Relaxed structures: Ca2PtO4

In Ca2PtO4, every Ca atom was replaced by Mg or Sr. Each began in the structure of Ca2PtO4, and the atoms and the lattice relaxed within its symmetry.

Ca2PtO4 (Imma), relaxed in PBEsol:
{"group": "Imma", "cell": {"a": 6.393, "b": 6.554, "c": 9.281}, "sites": [["Ca", "4a", 0, 0, 0], ["Ca", "4e", 0, 0.25, 0.6097], ["O", "8h", 0, 0.052, 0.2541], ["O", "8i", 0.2394, 0.25, 0.0316], ["Pt", "4c", 0.25, 0.25, 0.25]]}

Ca2PtO4 (Imma), relaxed in r2SCAN+rVV10:
{"group": "Imma", "cell": {"a": 6.38, "b": 6.556, "c": 9.33}, "sites": [["Ca", "4a", 0, 0, 0], ["Ca", "4e", 0, 0.25, 0.6113], ["O", "8h", 0, 0.0504, 0.2527], ["O", "8i", 0.2406, 0.25, 0.0323], ["Pt", "4c", 0.25, 0.25, 0.25]]}

Mg2PtO4 (Imma), relaxed in r2SCAN:
{"group": "Imma", "cell": {"a": 5.935, "b": 6.127, "c": 8.519}, "sites": [["Mg", "4d", 0.25, 0.25, 0.75], ["Mg", "4e", 0, 0.25, 0.1425], ["O", "8h", 0, 0.0202, 0.738], ["O", "8i", 0.2254, 0.25, 0.5021], ["Pt", "4b", 0, 0, 0.5]]}

Mg2PtO4 (Imma), relaxed in PBEsol:
{"group": "Imma", "cell": {"a": 5.928, "b": 6.14, "c": 8.522}, "sites": [["Mg", "4d", 0.25, 0.25, 0.75], ["Mg", "4e", 0, 0.25, 0.1441], ["O", "8h", 0, 0.0206, 0.7372], ["O", "8i", 0.2239, 0.25, 0.5014], ["Pt", "4b", 0, 0, 0.5]]}

Mg2PtO4 (Imma), relaxed in r2SCAN+rVV10:
{"group": "Imma", "cell": {"a": 5.919, "b": 6.117, "c": 8.486}, "sites": [["Mg", "4d", 0.25, 0.25, 0.75], ["Mg", "4e", 0, 0.25, 0.1421], ["O", "8h", 0, 0.0203, 0.7386], ["O", "8i", 0.2258, 0.25, 0.5021], ["Pt", "4b", 0, 0, 0.5]]}

Sr2PtO4 (Imma), relaxed in PBEsol:
{"group": "Imma", "cell": {"a": 6.517, "b": 6.927, "c": 9.767}, "sites": [["O", "8h", 0, 0.0642, 0.2548], ["O", "8i", 0.2471, 0.25, 0.0421], ["Pt", "4c", 0.25, 0.25, 0.25], ["Sr", "4a", 0, 0, 0], ["Sr", "4e", 0, 0.25, 0.6125]]}

Sr2PtO4 (Imma), relaxed in r2SCAN+rVV10:
{"group": "Imma", "cell": {"a": 6.498, "b": 6.901, "c": 9.879}, "sites": [["O", "8h", 0, 0.0617, 0.2525], ["O", "8i", 0.2497, 0.25, 0.0441], ["Pt", "4c", 0.25, 0.25, 0.25], ["Sr", "4a", 0, 0, 0], ["Sr", "4e", 0, 0.25, 0.6135]]}

Sr2PtO4 (Imma), held on the lattice of Ca2PtO4, relaxed in r2SCAN:
{"group": "Imma", "cell": {"a": 6.404, "b": 6.59, "c": 9.339}, "sites": [["O", "8h", 0, 0.0603, 0.2547], ["O", "8i", 0.2472, 0.25, 0.4632], ["Pt", "4c", 0.25, 0.25, 0.25], ["Sr", "4a", 0, 0, 0], ["Sr", "4e", 0, 0.25, 0.6238]]}

Sr2PtO4 (Imma), held on the lattice of Ca2PtO4, relaxed in PBEsol:
{"group": "Imma", "cell": {"a": 6.392, "b": 6.553, "c": 9.284}, "sites": [["O", "8h", 0, 0.0606, 0.2556], ["O", "8i", 0.2474, 0.25, 0.4639], ["Pt", "4c", 0.25, 0.25, 0.25], ["Sr", "4a", 0, 0, 0], ["Sr", "4e", 0, 0.25, 0.6235]]}

Sr2PtO4 (Imma), held on the lattice of Ca2PtO4, relaxed in r2SCAN+rVV10:
{"group": "Imma", "cell": {"a": 6.381, "b": 6.56, "c": 9.321}, "sites": [["O", "8h", 0, 0.0598, 0.2544], ["O", "8i", 0.2461, 0.25, 0.4633], ["Pt", "4c", 0.25, 0.25, 0.25], ["Sr", "4a", 0, 0, 0], ["Sr", "4e", 0, 0.25, 0.6247]]}
